Relaxed structures: Cmcm ZrSi2(001) on I4/mcm TiSb2(110)

4 cells of ZrSi2(001) on 4 of TiSb2(110), with [310] along [1-10]; the film is strained by +2.9% and −2.7% in the plane and −0.1% along its normal. The learned potential PET-MAD placed the film on the substrate, for up to three pairs of terminations. DFT then relaxed up to 6 Å on each side of the interface, with the rest of the substrate held and the rest of the film rigid, and the same atoms of each slab alone.

The interface (48 Sb, 56 Si, 24 Ti and 28 Zr atoms), relaxed in r2SCAN+rVV10:
156
Lattice="-8.0527 4.9327 0 -6.043 -9.8653 0 0 0 40.32" pbc="T T F"
Sb -6.771 -9.417 7.405
Sb -9.356 -7.833 7.407
Sb -9.286 -4.485 7.405
Sb -3.749 -4.485 7.405
Sb -11.871 -2.901 7.407
Sb -6.334 -2.901 7.407
Sb -6.265 0.448 7.405
Sb -8.85 2.032 7.407
Sb -12.074 -6.156 8.697
Sb -6.537 -6.156 8.697
Sb -9.052 -1.223 8.697
Sb -3.515 -1.223 8.697
Ti -5.29 -8.632 9.783
Ti -9.313 -6.167 9.783
Ti -7.805 -3.7 9.783
Ti -2.268 -3.699 9.783
Ti -11.828 -1.235 9.783
Ti -6.291 -1.235 9.783
Ti -4.784 1.233 9.783
Ti -8.807 3.698 9.783
Sb -10.571 -3.699 10.624
Sb -5.034 -3.699 10.624
Sb -7.549 1.234 10.624
Sb -2.012 1.234 10.624
Sb -5.322 -6.915 12.111
Sb -7.768 -5.417 12.111
Sb -7.838 -1.982 12.111
Sb -2.301 -1.982 12.111
Sb -10.284 -0.484 12.111
Sb -4.747 -0.484 12.111
Sb -4.816 2.95 12.111
Sb -7.263 4.449 12.111
Sb -10.572 -3.699 13.545
Sb -5.035 -3.699 13.545
Sb -7.55 1.233 13.545
Sb -2.013 1.233 13.545
Ti -5.288 -8.632 14.472
Ti -9.314 -6.166 14.472
Ti -3.777 -6.166 14.472
Ti -7.803 -3.7 14.472
Ti -2.266 -3.7 14.472
Ti -6.293 -1.233 14.472
Ti -0.755 -1.233 14.472
Ti -4.782 1.233 14.472
Sb -9.035 -1.231 15.338
Sb -12.078 -6.164 15.422
Sb -6.564 -6.173 15.36
Sb -3.522 -1.194 15.444
Sb -3.78 -4.4 16.683
Sb -11.828 -3.031 16.74
Sb -9.331 -4.499 16.846
Sb -6.265 -2.948 16.822
Sb -8.709 2.069 16.823
Sb -6.296 0.506 16.941
Sb -0.795 0.469 16.881
Sb -3.303 1.96 16.913
Sb -6.542 -6.158 18.22
Sb -8.943 -1.226 18.21
Sb -3.513 -1.18 18.535
Sb -6.117 3.667 18.553
Ti -11.718 -1.189 18.87
Ti -10.229 1.211 18.978
Ti -5.226 -8.522 19.241
Ti -9.364 -6.184 19.29
Ti -7.731 -3.758 19.276
Ti -6.376 -1.274 19.331
Ti -0.797 -1.164 19.33
Ti -4.923 1.166 19.49
Sb -4.71 -3.723 19.829
Sb -10.502 -3.468 19.822
Sb -8.015 -8.5 20.157
Sb -7.784 1.202 20.417
Si -4.884 -6.43 21.035
Si -10.357 -0.461 21.032
Si -7.246 -6.119 21.508
Si -8.424 -2.092 21.577
Si -4.387 2.575 21.63
Zr -2.6 -2.588 21.825
Si -5.08 -1.028 21.763
Zr -6.971 3.714 21.852
Si -12.235 -3.604 21.983
Zr -9.559 -4.733 22.079
Zr -6.176 -3.568 22.076
Si -1.444 -0.19 22.079
Si -3.404 -0.502 23.545
Zr -5.867 0.982 23.53
Zr -8.419 -7.746 23.587
Si -4.03 -3.866 23.62
Si -6.912 -1.56 23.645
Zr -9.476 -0.307 23.621
Si -8.535 2.329 23.574
Si -5.891 -9.108 23.679
Zr -4.983 -6.492 23.739
Si -11.081 -6.192 23.665
Si -7.545 -5.055 23.719
Si -10.486 -2.842 23.77
Si -7.956 1.015 25.441
Si -6.987 -6.439 25.516
Si -3.445 -5.15 25.484
Zr -9.611 -4.869 25.505
Zr -6.082 -3.617 25.498
Si -12.15 -3.518 25.526
Zr -2.568 -2.416 25.467
Si -8.632 -2.249 25.464
Si -5.116 -1.006 25.454
Si -1.6 0.17 25.496
Si -4.436 2.228 25.461
Zr -7.094 3.742 25.49
Si -5.915 -9.061 27.321
Zr -8.458 -7.708 27.321
Zr -4.934 -6.475 27.321
Si -11.105 -6.186 27.32
Si -7.581 -4.953 27.32
Si -4.057 -3.719 27.32
Si -10.444 -2.895 27.321
Si -6.92 -1.662 27.321
Si -3.396 -0.429 27.321
Zr -9.463 -0.309 27.321
Zr -5.939 0.924 27.321
Si -8.586 2.446 27.32
Zr -9.619 -4.853 29.128
Zr -6.095 -3.619 29.128
Si -12.16 -3.492 29.112
Zr -2.571 -2.386 29.128
Si -8.637 -2.259 29.112
Si -5.113 -1.026 29.112
Si -1.589 0.207 29.112
Zr -7.099 3.78 29.128
Si -6.965 -6.403 29.154
Si -3.441 -5.17 29.154
Si -7.97 0.996 29.154
Si -4.446 2.229 29.154
Si -5.904 -9.066 31.008
Zr -8.473 -7.692 31.031
Zr -4.949 -6.459 31.031
Si -11.101 -6.216 30.971
Si -7.577 -4.983 30.971
Si -4.053 -3.749 30.971
Si -10.433 -2.9 31.008
Si -6.909 -1.667 31.008
Si -3.385 -0.434 31.008
Zr -9.478 -0.293 31.031
Zr -5.954 0.94 31.031
Si -8.582 2.416 30.971
Si -12.125 -3.578 32.646
Si -8.601 -2.345 32.646
Si -5.077 -1.111 32.646
Si -1.554 0.122 32.646
Zr -9.623 -4.89 32.731
Zr -6.099 -3.657 32.731
Zr -2.575 -2.423 32.731
Zr -7.103 3.742 32.731
Si -7.123 -6.176 32.953
Si -3.599 -4.943 32.953
Si -8.127 1.223 32.953
Si -4.603 2.456 32.953

The strained slab of Cmcm ZrSi2(001) alone (56 Si and 28 Zr atoms), relaxed in r2SCAN+rVV10:
84
Lattice="-8.0527 4.9327 0 -6.043 -9.8653 0 0 0 25.6" pbc="T T F"
Si -4.909 -6.611 6.681
Si -7.1 -6.268 7.558
Si -3.449 -4.967 7.583
Si -4.647 2.379 7.628
Zr -9.549 -4.938 7.814
Zr -6.081 -3.679 7.794
Si -12.118 -3.597 7.824
Si -8.605 -2.358 7.836
Zr -2.658 -2.394 7.835
Zr -7.056 3.744 7.849
Si -5.076 -1.109 7.859
Si -1.539 0.088 7.874
Si -8.529 2.256 9.418
Si -5.882 -9.08 9.519
Zr -8.46 -7.708 9.489
Si -10.403 -2.926 9.496
Si -6.908 -1.672 9.451
Si -3.373 -0.448 9.528
Zr -9.484 -0.334 9.532
Zr -4.92 -6.479 9.59
Si -11.074 -6.219 9.575
Si -7.543 -4.982 9.56
Si -4.08 -3.752 9.575
Zr -5.922 0.924 9.572
Si -6.979 -6.402 11.384
Si -3.443 -5.158 11.399
Zr -9.601 -4.891 11.401
Zr -6.086 -3.648 11.409
Si -12.143 -3.535 11.414
Zr -2.544 -2.43 11.388
Si -8.63 -2.28 11.391
Si -5.091 -1.056 11.407
Si -1.578 0.179 11.386
Si -7.987 1.008 11.367
Si -4.435 2.236 11.397
Zr -7.093 3.74 11.374
Si -5.905 -9.08 13.231
Zr -8.448 -7.727 13.231
Zr -4.924 -6.494 13.231
Si -11.095 -6.205 13.23
Si -7.571 -4.971 13.23
Si -4.047 -3.738 13.23
Si -10.434 -2.914 13.231
Si -6.91 -1.681 13.231
Si -3.386 -0.448 13.231
Zr -9.453 -0.328 13.231
Zr -5.929 0.905 13.231
Si -8.576 2.428 13.23
Zr -9.608 -4.871 15.038
Zr -6.085 -3.638 15.038
Si -12.15 -3.511 15.022
Zr -2.561 -2.405 15.038
Si -8.627 -2.278 15.022
Si -5.103 -1.045 15.022
Si -1.579 0.189 15.022
Zr -7.089 3.761 15.038
Si -6.955 -6.422 15.064
Si -3.431 -5.189 15.064
Si -7.96 0.977 15.064
Si -4.436 2.21 15.064
Si -5.894 -9.085 16.918
Zr -8.463 -7.711 16.941
Zr -4.939 -6.478 16.941
Si -11.091 -6.235 16.881
Si -7.567 -5.002 16.881
Si -4.043 -3.768 16.881
Si -10.423 -2.919 16.918
Si -6.899 -1.686 16.918
Si -3.375 -0.453 16.918
Zr -9.467 -0.312 16.941
Zr -5.943 0.921 16.941
Si -8.572 2.397 16.881
Zr -9.612 -4.909 18.64
Zr -6.089 -3.675 18.64
Si -12.115 -3.596 18.555
Si -8.591 -2.363 18.555
Zr -2.565 -2.442 18.64
Si -5.067 -1.13 18.555
Si -1.543 0.103 18.555
Zr -7.093 3.724 18.64
Si -7.112 -6.195 18.863
Si -3.589 -4.961 18.863
Si -8.117 1.204 18.863
Si -4.593 2.438 18.863

The interface (48 Sb, 56 Si, 24 Ti and 28 Zr atoms), relaxed in r2SCAN+rVV10:
156
Lattice="-8.0527 4.9327 0 -6.043 -9.8653 0 0 0 40.32" pbc="T T F"
Sb -10.578 -3.703 7.154
Sb -5.04 -3.703 7.154
Sb -7.556 1.229 7.154
Sb -2.019 1.229 7.154
Ti -5.291 -8.629 8.184
Ti -9.313 -6.165 8.182
Ti -3.776 -6.165 8.182
Ti -7.806 -3.697 8.184
Ti -2.269 -3.697 8.184
Ti -6.292 -1.232 8.182
Ti -0.755 -1.232 8.182
Ti -4.785 1.236 8.184
Sb -12.081 -6.16 8.684
Sb -6.544 -6.16 8.684
Sb -9.06 -1.227 8.684
Sb -3.523 -1.227 8.684
Sb -6.842 -9.37 10.453
Sb -9.268 -7.883 10.452
Sb -9.358 -4.437 10.453
Sb -3.821 -4.437 10.453
Sb -11.784 -2.951 10.452
Sb -6.247 -2.95 10.452
Sb -6.336 0.496 10.453
Sb -8.762 1.982 10.452
Sb -12.082 -6.163 11.832
Sb -6.544 -6.163 11.832
Sb -9.06 -1.231 11.832
Sb -3.523 -1.231 11.832
Ti -5.288 -8.632 12.775
Ti -9.314 -6.166 12.775
Ti -3.777 -6.166 12.775
Ti -7.803 -3.7 12.775
Ti -2.266 -3.7 12.775
Ti -6.293 -1.233 12.775
Ti -0.755 -1.233 12.775
Ti -4.782 1.233 12.775
Sb -10.572 -3.699 13.701
Sb -5.035 -3.699 13.701
Sb -7.55 1.233 13.701
Sb -2.013 1.233 13.701
Sb -10.84 -6.892 15.123
Sb -13.294 -5.399 15.149
Sb -7.846 -1.989 15.13
Sb -2.296 -1.96 15.095
Sb -10.303 -0.509 15.113
Sb -4.762 -0.488 15.099
Sb -5.321 -6.929 15.16
Sb -7.759 -5.412 15.152
Sb -8.018 -8.619 16.612
Sb -10.581 -3.703 16.633
Sb -5.079 -3.735 16.611
Sb -7.542 1.265 16.581
Ti -2.293 -3.701 17.389
Ti -4.758 1.25 17.409
Ti -9.283 -6.157 17.504
Ti -7.799 -3.68 17.495
Ti -11.824 -1.246 17.477
Ti -6.32 -1.212 17.513
Ti -0.783 -1.244 17.461
Ti -13.344 -3.728 17.578
Sb -3.581 -1.305 18.291
Sb -9.053 -1.109 18.454
Sb -5.99 3.66 18.508
Sb -6.561 -6.222 18.644
Sb -3.913 -4.567 19.74
Sb -6.255 0.623 19.703
Sb -3.207 1.827 19.72
Sb -8.921 1.98 19.727
Sb -9.287 -4.329 19.813
Sb -11.778 -3.062 19.892
Sb -6.294 -2.843 19.873
Sb -0.824 0.288 19.931
Si -6.96 -7.6 22.006
Si -11.44 -1.498 22.016
Si -7.962 -0.359 22.013
Si -4.406 0.905 22.04
Zr -6.98 2.279 22.038
Zr -5.954 -4.998 22.063
Zr -9.458 -6.301 22.17
Si -12.036 -4.936 22.164
Zr -2.43 -3.752 22.176
Si -1.512 -1.149 22.22
Si -8.494 -3.714 22.318
Si -4.926 -2.36 22.29
Zr -4.866 -7.83 23.946
Si -3.969 -5.088 23.93
Si -10.352 -4.286 23.887
Si -6.727 -3.029 23.928
Zr -9.389 -1.67 23.93
Si -8.432 1.013 23.913
Si -4.958 2.28 23.917
Si -7.799 4.366 23.854
Si -7.438 -6.342 23.952
Si -3.241 -1.785 24.003
Zr -5.843 -0.425 23.985
Zr -2.332 0.828 23.988
Si -6.859 -7.754 25.794
Zr -9.509 -6.243 25.782
Zr -5.977 -5.006 25.787
Si -12.06 -4.885 25.777
Zr -2.444 -3.786 25.781
Si -8.534 -3.653 25.766
Si -4.995 -2.416 25.796
Si -11.412 -1.588 25.77
Si -1.465 -1.181 25.775
Si -7.884 -0.358 25.788
Si -4.352 0.896 25.789
Zr -6.989 2.385 25.77
Zr -4.823 -7.853 27.624
Si -7.47 -6.33 27.623
Si -3.946 -5.097 27.623
Si -10.333 -4.273 27.624
Si -6.809 -3.039 27.624
Si -3.285 -1.806 27.624
Zr -9.352 -1.687 27.624
Zr -5.828 -0.454 27.624
Zr -2.304 0.78 27.624
Si -8.475 1.069 27.623
Si -4.951 2.302 27.623
Si -7.814 4.36 27.624
Zr -9.508 -6.23 29.432
Zr -5.984 -4.997 29.432
Si -12.05 -4.87 29.416
Zr -2.46 -3.764 29.432
Si -8.526 -3.637 29.416
Si -5.002 -2.403 29.416
Si -1.478 -1.17 29.416
Zr -6.989 2.402 29.432
Si -6.854 -7.781 29.457
Si -11.383 -1.615 29.457
Si -7.859 -0.382 29.457
Si -4.335 0.851 29.457
Zr -4.838 -7.836 31.334
Si -7.466 -6.36 31.274
Si -3.942 -5.127 31.274
Si -10.322 -4.278 31.312
Si -6.798 -3.045 31.312
Si -3.274 -1.812 31.312
Zr -9.367 -1.671 31.334
Zr -5.843 -0.437 31.334
Zr -2.319 0.796 31.334
Si -8.471 1.039 31.274
Si -4.947 2.272 31.274
Si -7.803 4.354 31.312
Si -12.014 -4.955 32.949
Si -8.491 -3.722 32.949
Si -4.967 -2.489 32.949
Si -1.443 -1.256 32.949
Zr -9.512 -6.267 33.034
Zr -5.988 -5.034 33.034
Zr -2.464 -3.801 33.034
Zr -6.993 2.365 33.034
Si -7.012 -7.553 33.256
Si -11.541 -1.388 33.256
Si -8.017 -0.154 33.256
Si -4.493 1.079 33.256
